Relaxed structures: I-42d ZnSnAs2(110) on P3221 SiO2(10-11)

2 cells of ZnSnAs2(110) on 3 of SiO2(10-11), with [1-1-1] along [2-1-1-3]; the film is strained by +2.0% and +1.2% in the plane and −0.9% along its normal. The learned potential PET-MAD placed the film on the substrate, for up to three pairs of terminations. DFT then relaxed up to 6 Å on each side of the interface, with the rest of the substrate held and the rest of the film rigid, and the same atoms of each slab alone.

The interface (44 As, 108 O, 54 Si, 22 Sn and 22 Zn atoms), relaxed in r2SCAN+rVV10:
250
Lattice="2.437 6.8404 0 -12.185 6.8404 0 0 0 56" pbc="T T F"
O -8.968 6.982 7.45
O -4.094 6.982 7.45
O 0.78 6.982 7.45
O -6.568 5.485 7.596
O -1.694 5.485 7.596
O -9.005 12.325 7.596
Si -7.606 6.693 8.06
Si -2.732 6.693 8.06
Si 2.142 6.693 8.06
O -3.172 3.316 8.182
O -10.483 10.157 8.182
O -5.609 10.157 8.182
Si -6.869 4.304 8.64
Si -1.995 4.304 8.64
Si -9.306 11.144 8.64
O -11.675 7.887 8.794
O -6.801 7.887 8.794
O -1.927 7.887 8.794
Si -4.204 2.579 9.187
Si 0.67 2.579 9.187
O -5.615 3.442 9.204
O -0.741 3.442 9.204
Si -6.641 9.419 9.187
O -8.052 10.282 9.204
O -7.765 5.482 9.639
O -2.891 5.482 9.639
O -10.202 12.323 9.639
O -3.419 2.608 10.636
O -10.73 9.449 10.636
O -5.856 9.449 10.636
Si -8.576 5.924 11.029
Si -3.702 5.924 11.029
Si 1.172 5.924 11.029
O -8.772 7.538 11.008
O -3.898 7.538 11.008
O 0.976 7.538 11.008
O -5.158 5.261 11.23
O -0.284 5.261 11.23
O -7.595 12.101 11.23
Si -2.355 1.904 11.647
Si -9.666 8.745 11.647
Si -4.792 8.745 11.647
O -1.33 3.045 12.226
O -7.618 5.372 12.204
O -2.744 5.372 12.204
O -8.641 9.886 12.226
O -3.767 9.886 12.226
O -10.055 12.213 12.204
Si -6.179 4.657 12.352
Si -1.305 4.657 12.352
Si -8.616 11.497 12.352
O -10.51 8.105 12.862
O -5.636 8.105 12.862
O -0.762 8.105 12.862
O -5.636 5.041 13.82
O -0.762 5.041 13.82
O -8.073 11.881 13.82
Si -11.053 8.488 14.331
Si -6.179 8.488 14.331
Si -1.305 8.488 14.331
O -0.345 1.033 14.525
O -3.767 3.26 14.457
O 1.107 3.26 14.457
O -7.656 7.874 14.525
O -2.782 7.874 14.525
O -6.204 10.1 14.457
Si -4.701 4.455 15.002
Si 0.173 4.455 15.002
Si -7.138 11.295 15.002
O -8.641 5.65 15.547
O -3.767 5.65 15.547
O 1.107 5.65 15.547
O -10.093 7.877 15.479
O -5.219 7.877 15.479
O -0.345 7.877 15.479
Si -8.616 7.262 15.674
Si -3.742 7.262 15.674
Si 1.132 7.262 15.674
O -5.636 3.869 16.184
O -0.762 3.869 16.184
O -8.073 10.709 16.184
O -0.762 0.805 17.142
O -8.073 7.645 17.142
O -3.199 7.645 17.142
Si -6.179 4.253 17.652
Si -1.305 4.253 17.652
Si -8.616 11.093 17.652
O -2.782 3.638 17.847
O -6.204 5.864 17.779
O -1.33 5.864 17.779
O -10.093 10.478 17.847
O -5.219 10.478 17.847
O -8.641 12.705 17.779
Si -12.012 7.059 18.324
Si -7.138 7.059 18.324
Si -2.264 7.059 18.324
O -5.219 3.641 18.8
O -0.345 3.641 18.8
O -7.656 10.481 18.8
O -11.078 8.255 18.869
O -6.204 8.255 18.869
O -1.33 8.255 18.869
Si -3.742 3.026 18.995
Si -11.053 9.866 18.995
Si -6.179 9.866 18.995
O -8.073 6.474 19.505
O -3.199 6.474 19.505
O 1.675 6.474 19.505
O -3.199 3.41 20.464
O -10.51 10.25 20.464
O -5.636 10.25 20.464
Si -8.648 6.784 20.988
Si -3.71 6.917 20.957
Si 1.23 6.852 21.015
O -3.681 8.53 21.044
O -1.222 1.634 21.067
O -5.202 6.358 21.143
O -8.881 8.366 21.218
O -10.022 5.982 21.25
O -0.246 6.257 21.26
Si -2.193 2.817 21.568
Si -4.615 9.717 21.602
Si -9.759 9.607 21.753
O -1.291 4.021 22.139
O -6.106 4.089 22.083
O -7.605 6.282 22.102
O -2.749 6.277 22.078
O 2.216 6.287 22.179
Si -1.296 5.631 22.316
Si -6.127 5.694 22.284
O -8.793 10.752 22.344
Si -8.57 12.347 22.448
O -3.157 2.192 22.696
O -5.483 9.133 22.841
O -10.739 9.099 22.976
O -5.591 6.106 23.746
O -0.899 5.958 23.833
O -7.943 12.633 23.929
Si -3.728 2.764 24.077
O -3.683 4.374 24.136
O -2.768 9.037 24.322
Si -5.85 9.692 24.306
O -5.645 11.298 24.27
O 1.038 4.295 24.544
Si -11.03 9.532 24.525
O -7.414 9.466 24.646
Si -4.528 5.564 24.828
O -8.239 7.007 24.841
Si -9.06 5.607 24.875
Si 0.046 5.479 25.039
O -2.744 2.257 25.232
O -0.15 2.085 25.258
O -3.556 6.74 25.304
O 1.024 6.735 25.361
Si -8.304 8.461 25.517
O -9.819 9.033 25.494
O -5.033 8.952 25.486
Si -3.507 8.34 25.617
Si -1.513 1.431 25.825
O -5.368 5.023 26.104
O -0.814 5.073 26.338
O -9.308 5.249 26.442
Zn -2.473 8.733 27.672
As -9.838 11.588 27.725
As -5.579 4.431 27.763
As -7.724 8.26 27.796
Sn -8.014 5.683 27.939
As -0.051 8.213 28.005
Sn -0.071 5.602 28.137
Zn -9.864 9.261 28.364
Sn -4.071 5.671 29.727
As -3.971 8.306 29.661
Zn -6.35 9.046 29.796
As -11.396 8.232 29.895
Zn -1.507 2.244 30.009
As -1.617 4.691 30.006
Sn -8.929 12.428 29.976
As -6.49 11.49 30.109
As -7.567 8.097 31.783
As -5.267 4.845 31.95
Zn -0.405 5.624 31.939
As -0.327 8.095 31.857
Sn -2.795 9.033 31.905
Zn -7.618 5.617 31.965
Sn -10.045 9.038 31.967
As -10.231 11.666 32.093
As -1.647 4.828 33.882
As -6.521 11.668 33.882
Sn -1.56 2.192 33.98
Zn -4.011 5.61 33.974
Sn -6.434 9.032 33.98
Zn -8.885 12.45 33.974
As -11.269 8.09 34.072
As -3.958 8.09 34.072
As -5.173 4.669 35.933
As -10.047 11.51 35.933
Sn -7.653 5.61 36.024
Sn -0.342 5.61 36.024
Zn -10.103 9.029 36.03
Zn -2.792 9.029 36.03
As -7.74 8.247 36.121
As -0.429 8.247 36.121
As -11.395 8.248 37.982
As -4.084 8.248 37.982
Zn -1.574 2.19 38.074
Sn -3.997 5.612 38.081
Zn -6.448 9.03 38.074
Sn -8.871 12.452 38.081
As -1.521 4.67 38.173
As -6.395 11.511 38.173
As -7.611 8.089 40.033
As -0.299 8.089 40.033
Zn -7.666 5.609 40.13
Zn -0.355 5.609 40.13
Sn -10.09 9.03 40.124
Sn -2.779 9.03 40.124
As -5.303 4.827 40.221
As -10.178 11.667 40.221
As -1.647 4.828 42.083
As -6.521 11.668 42.083
Sn -1.56 2.192 42.181
Zn -4.011 5.61 42.174
Sn -6.434 9.032 42.181
Zn -8.885 12.45 42.174
As -11.269 8.09 42.273
As -3.958 8.09 42.273
As -5.173 4.678 44.114
As -10.047 11.518 44.114
Sn -7.656 5.609 44.222
Sn -0.344 5.609 44.222
Zn -10.091 9.041 44.206
Zn -2.78 9.041 44.206
As -7.722 8.254 44.339
As -0.411 8.254 44.339
As -11.442 8.27 46.159
As -4.131 8.27 46.159
Sn -3.997 5.638 46.285
Sn -8.871 12.478 46.285
Zn -1.648 2.154 46.402
As -1.538 4.647 46.36
Zn -6.522 8.994 46.402
As -6.412 11.488 46.36
Zn -7.387 5.893 47.851
Zn -0.076 5.893 47.851
Sn -9.728 9.2 47.867
Sn -2.417 9.2 47.867
As -5.185 4.88 48.496
As -7.495 8.218 48.542
As -0.183 8.218 48.542
As -10.059 11.72 48.496

The strained slab of I-42d ZnSnAs2(110) alone (44 As, 22 Sn and 22 Zn atoms), relaxed in r2SCAN+rVV10:
88
Lattice="2.437 6.8404 0 -12.185 6.8404 0 0 0 34.56" pbc="T T F"
As -7.581 8.322 6.806
As -0.27 8.322 6.806
As -5.117 4.749 6.873
As -9.991 11.589 6.872
Sn -7.387 5.894 7.509
Sn -0.076 5.894 7.51
Zn -9.724 9.202 7.532
Zn -2.413 9.202 7.532
Zn -1.638 2.092 8.965
As -11.414 8.245 8.996
As -4.103 8.245 8.995
Zn -6.512 8.932 8.965
Sn -3.994 5.611 9.074
Sn -8.868 12.451 9.073
As -1.56 4.587 9.188
As -6.434 11.427 9.188
As -7.634 8.088 11.023
As -0.323 8.088 11.023
Sn -10.112 9.027 11.139
Sn -2.801 9.027 11.139
As -5.296 4.827 11.226
Zn -7.662 5.593 11.152
Zn -0.351 5.593 11.152
As -10.17 11.667 11.226
As -1.665 4.816 13.085
As -6.539 11.656 13.085
Sn -1.578 2.18 13.183
Zn -4.03 5.598 13.176
Sn -6.452 9.02 13.183
Zn -8.904 12.438 13.176
As -11.287 8.078 13.275
As -3.976 8.078 13.275
As -5.192 4.657 15.136
As -10.066 11.498 15.136
Sn -7.672 5.598 15.227
Sn -0.361 5.598 15.227
Zn -10.121 9.017 15.233
Zn -2.81 9.017 15.233
As -7.759 8.235 15.323
As -0.448 8.235 15.323
As -11.413 8.236 17.185
As -4.102 8.236 17.185
Zn -1.593 2.178 17.277
Sn -4.015 5.6 17.283
Zn -6.467 9.018 17.277
Sn -8.889 12.44 17.283
As -1.539 4.658 17.375
As -6.413 11.499 17.375
As -7.629 8.078 19.236
As -0.318 8.078 19.236
Zn -7.684 5.597 19.333
Zn -0.373 5.597 19.333
Sn -10.109 9.018 19.327
Sn -2.798 9.018 19.327
As -5.322 4.815 19.424
As -10.196 11.655 19.424
As -1.665 4.816 21.285
As -6.539 11.656 21.285
Sn -1.578 2.18 21.384
Zn -4.03 5.598 21.377
Sn -6.452 9.02 21.384
Zn -8.904 12.438 21.377
As -11.287 8.078 21.476
As -3.976 8.078 21.476
As -5.191 4.666 23.317
As -10.065 11.506 23.317
Sn -7.674 5.597 23.424
Sn -0.363 5.597 23.424
Zn -10.109 9.029 23.409
Zn -2.798 9.029 23.409
As -7.741 8.242 23.542
As -0.43 8.242 23.542
As -11.461 8.258 25.361
As -4.15 8.258 25.361
Sn -4.016 5.626 25.488
Sn -8.89 12.466 25.488
Zn -1.666 2.142 25.605
As -1.557 4.635 25.563
Zn -6.54 8.982 25.605
As -6.431 11.476 25.563
Zn -7.405 5.881 27.053
Zn -0.094 5.881 27.053
Sn -9.746 9.188 27.07
Sn -2.435 9.188 27.07
As -5.203 4.868 27.699
As -7.513 8.206 27.745
As -0.202 8.206 27.745
As -10.078 11.708 27.699

The interface (44 As, 108 O, 54 Si, 22 Sn and 22 Zn atoms), relaxed in r2SCAN+rVV10:
250
Lattice="2.437 6.8404 0 -12.185 6.8404 0 0 0 56" pbc="T T F"
O -0.618 2.595 6.917
O -7.929 9.435 6.917
O -3.055 9.435 6.917
Si -1.241 3.105 8.21
Si -8.552 9.945 8.21
Si -3.678 9.945 8.21
O -6.097 4.836 8.409
O -1.223 4.836 8.409
O -8.534 11.677 8.409
O -2.802 2.795 8.597
O -10.113 9.635 8.597
O -5.239 9.635 8.597
Si -6.719 5.871 9.372
Si -1.845 5.871 9.372
Si -9.156 12.712 9.372
O -11.034 7.322 9.468
O -6.16 7.322 9.468
O -1.286 7.322 9.468
O -0.416 2.668 9.605
O -7.727 9.509 9.605
O -2.853 9.509 9.605
Si -3.779 2.146 9.659
Si -11.091 8.986 9.659
Si -6.216 8.986 9.659
O -8.015 5.514 10.214
O -3.141 5.514 10.214
O 1.733 5.514 10.214
O -3.243 2.411 11.166
O -10.554 9.251 11.166
O -5.68 9.251 11.166
Si -8.625 5.906 11.688
Si -3.751 5.906 11.688
Si 1.123 5.906 11.688
O -5.261 5.304 11.784
O -0.387 5.304 11.784
O -8.641 7.499 11.792
O -3.767 7.499 11.792
O 1.107 7.499 11.792
O -7.698 12.145 11.784
Si -2.279 1.862 12.318
Si -9.59 8.702 12.318
Si -4.716 8.702 12.318
O -7.673 5.252 12.804
O -2.799 5.252 12.804
O -10.11 12.092 12.804
O -1.33 3.045 12.863
O -8.641 9.886 12.863
O -3.767 9.886 12.863
Si -6.179 4.657 12.989
Si -1.305 4.657 12.989
Si -8.616 11.497 12.989
O -10.51 8.105 13.499
O -5.636 8.105 13.499
O -0.762 8.105 13.499
O -5.636 5.041 14.458
O -0.762 5.041 14.458
O -8.073 11.881 14.458
Si -11.053 8.488 14.968
Si -6.179 8.488 14.968
Si -1.305 8.488 14.968
O -3.767 3.26 15.094
O 1.107 3.26 15.094
O -6.204 10.1 15.094
O -0.345 1.033 15.163
O -7.656 7.874 15.163
O -2.782 7.874 15.163
Si -4.701 4.455 15.639
Si 0.173 4.455 15.639
Si -7.138 11.295 15.639
O -10.093 7.877 16.116
O -5.219 7.877 16.116
O -0.345 7.877 16.116
O -8.641 5.65 16.184
O -3.767 5.65 16.184
O 1.107 5.65 16.184
Si -8.616 7.262 16.311
Si -3.742 7.262 16.311
Si 1.132 7.262 16.311
O -5.636 3.869 16.821
O -0.762 3.869 16.821
O -8.073 10.709 16.821
O -0.762 0.805 17.779
O -8.073 7.645 17.779
O -3.199 7.645 17.779
Si -6.179 4.253 18.289
Si -1.305 4.253 18.289
Si -8.616 11.093 18.289
O -6.204 5.864 18.416
O -1.33 5.864 18.416
O -8.641 12.705 18.416
O -2.782 3.638 18.484
O -10.093 10.478 18.484
O -5.219 10.478 18.484
Si -12.012 7.059 18.961
Si -7.138 7.059 18.961
Si -2.264 7.059 18.961
O -5.219 3.641 19.438
O -0.345 3.641 19.438
O -7.656 10.481 19.438
O -11.078 8.255 19.506
O -6.204 8.255 19.506
O -1.33 8.255 19.506
Si -3.742 3.026 19.633
Si -11.053 9.866 19.633
Si -6.179 9.866 19.633
O -8.073 6.474 20.143
O -3.199 6.474 20.143
O 1.675 6.474 20.143
O -3.199 3.41 21.101
O -10.51 10.25 21.101
O -5.636 10.25 21.101
Si 1.185 6.869 21.625
O -1.266 1.643 21.688
Si -3.682 6.843 21.656
Si -8.508 6.882 21.651
O -8.527 8.501 21.684
O -3.845 8.443 21.812
O -9.987 6.33 21.945
O -0.261 6.254 21.935
O -5.105 6.162 21.963
Si -2.22 2.819 22.231
Si -9.474 9.692 22.213
Si -4.754 9.671 22.327
O 2.17 6.259 22.733
O -8.522 10.886 22.709
O -6.201 3.986 22.827
O -1.299 4.017 22.763
O -7.537 6.282 22.799
O -2.661 6.307 22.78
Si -1.241 5.602 23.044
Si -8.562 12.474 22.984
Si -6.111 5.571 23.079
O -3.218 2.189 23.337
O -10.358 9.148 23.441
O -5.739 9.246 23.539
O -8.209 12.731 24.528
O -5.643 5.778 24.626
O -0.755 5.817 24.583
Si -3.673 2.721 24.783
O -3.438 4.324 24.831
O -0.334 2.433 24.869
Si -10.953 9.611 24.857
Si -6.319 9.32 25.045
O 1.399 4.366 25.099
O -7.645 8.387 25.083
O -2.795 9.313 25.117
O -3.454 6.838 25.502
O 1.442 6.904 25.547
O -6.725 10.816 25.52
Si -4.319 5.482 25.564
Si 0.488 5.614 25.606
O -2.765 1.963 25.862
Si -7.574 12.148 25.896
Si -1.169 1.625 26
O -10.106 8.865 26.011
Si -3.625 8.327 26.095
O -5.195 8.76 26.076
Si -8.726 8.068 26.248
O -9.016 6.494 26.358
O -0.683 1.962 27.45
O -3.095 8.305 27.595
O -8.041 8.575 27.632
As 0.408 5.679 28.043
Sn -9.162 11.789 28.091
Sn -4.535 4.772 28.184
As -7.028 5.373 28.163
Zn -2.048 1.271 28.633
As -1.886 9.034 28.749
Zn -6.597 7.648 28.754
As -8.815 9.462 29.158
Sn -0.837 4.669 30.267
As -3.249 5.731 30.331
Sn -8.121 4.769 30.423
Zn -10.533 8.247 30.386
As -5.48 8.947 30.422
As -8.136 12.658 30.409
As -0.717 2.062 30.474
Zn -3.16 8.207 30.635
Zn -4.386 4.846 32.397
As 0.477 5.509 32.444
As -9.344 9.179 32.385
Zn -9.291 11.684 32.411
Sn -6.896 8.177 32.494
As -1.977 9.19 32.479
Sn -2.019 1.304 32.56
As -6.791 5.536 32.561
As -3.132 5.57 34.422
As -8.006 12.411 34.422
Zn -8.079 4.788 34.514
Zn -0.768 4.788 34.514
Sn -10.53 8.207 34.52
Sn -3.219 8.207 34.52
As -0.821 2.308 34.612
As -5.695 9.148 34.612
As -6.916 5.729 36.473
As 0.395 5.729 36.473
Zn -1.987 1.369 36.57
Sn -4.437 4.788 36.564
Zn -6.861 8.21 36.57
Sn -9.311 11.629 36.564
As -9.223 8.992 36.661
As -1.912 8.992 36.661
As -0.695 2.15 38.522
As -5.569 8.991 38.522
Sn -8.093 4.786 38.621
Sn -0.782 4.786 38.621
Zn -10.516 8.208 38.614
Zn -3.205 8.208 38.614
As -3.258 5.728 38.713
As -8.132 12.569 38.713
As -9.353 9.149 40.573
As -2.042 9.149 40.573
Sn -2 1.368 40.664
Zn -4.424 4.789 40.67
Sn -6.874 8.209 40.664
Zn -9.298 11.63 40.67
As -6.786 5.571 40.761
As 0.525 5.571 40.761
As -3.132 5.57 42.623
As -8.006 12.411 42.623
Zn -8.079 4.788 42.714
Zn -0.768 4.788 42.714
Sn -10.53 8.207 42.721
Sn -3.219 8.207 42.721
As -0.821 2.308 42.813
As -5.695 9.148 42.813
Zn -1.999 1.357 44.746
As -6.917 5.72 44.654
As 0.394 5.72 44.654
Zn -6.873 8.197 44.746
Sn -4.434 4.79 44.762
Sn -9.308 11.63 44.762
As -9.242 8.984 44.88
As -1.931 8.984 44.88
As -0.648 2.128 46.699
As -5.522 8.968 46.699
Sn -8.093 4.76 46.825
Sn -0.782 4.76 46.825
As -3.241 5.751 46.9
Zn -10.442 8.244 46.942
Zn -3.131 8.245 46.942
As -8.115 12.591 46.9
Zn -4.703 4.505 48.391
Sn -7.236 8.038 48.407
Sn 0.075 8.038 48.407
Zn -9.577 11.345 48.391
As -6.905 5.518 49.036
As 0.406 5.518 49.036
As -9.469 9.021 49.083
As -2.158 9.021 49.083
